Relaxed crystal structures

MoSi2P4 (P63/mmc), relaxed in r2SCAN+rVV10:
{"group": "P6_3/mmc", "cell": {"a": 3.441, "c": 25.417}, "sites": [["Mo", "2c", "1/3", "2/3", 0.25], ["P", "4f", "1/3", "2/3", 0.6939], ["Si", "4f", "1/3", "2/3", 0.6056], ["P", "4f", "1/3", "2/3", 0.0655]]}

MoSi2P2Te2 (P-6m2), relaxed in r2SCAN+rVV10:
{"group": "P-6m2", "cell": {"a": 3.523, "c": 14.777}, "sites": [["Mo", "1a", 0, 0, 0], ["Te", "2h", "1/3", "2/3", 0.1219], ["P", "2g", 0, 0, 0.3524], ["Si", "2h", "1/3", "2/3", 0.4201]]}

GeSiP2 (P3m1), relaxed in r2SCAN+rVV10:
{"group": "P3m1", "cell": {"a": 3.578, "c": 7.697}, "sites": [["Si", "1a", 0, 0, 0], ["Ge", "1a", 0, 0, 0.3098], ["P", "1b", "1/3", "2/3", 0.4478], ["P", "1c", "2/3", "1/3", 0.8745]]}

WSi2P4 (P63/mmc), relaxed in r2SCAN+rVV10:
{"group": "P6_3/mmc", "cell": {"a": 3.458, "c": 25.139}, "sites": [["W", "2b", 0, 0, 0.25], ["P", "4f", "1/3", "2/3", 0.6938], ["Si", "4f", "1/3", "2/3", 0.6052], ["P", "4f", "1/3", "2/3", 0.0653]]}

WSi2P4 (R3m), relaxed in r2SCAN+rVV10:
{"group": "R3m", "cell": {"a": 3.459, "c": 37.74}, "sites": [["W", "3a", 0, 0, 0], ["P", "3a", 0, 0, 0.7041], ["P", "3a", 0, 0, 0.6292], ["Si", "3a", 0, 0, 0.7631], ["Si", "3a", 0, 0, 0.5702], ["P", "3a", 0, 0, 0.4563], ["P", "3a", 0, 0, 0.2103]]}

WSi2As2P2 (R3m), relaxed in r2SCAN+rVV10:
{"group": "R3m", "cell": {"a": 3.542, "c": 38.384}, "sites": [["W", "3a", 0, 0, 0], ["P", "3a", 0, 0, 0.7027], ["P", "3a", 0, 0, 0.6306], ["Si", "3a", 0, 0, 0.7607], ["Si", "3a", 0, 0, 0.5727], ["As", "3a", 0, 0, 0.4562], ["As", "3a", 0, 0, 0.2105]]}
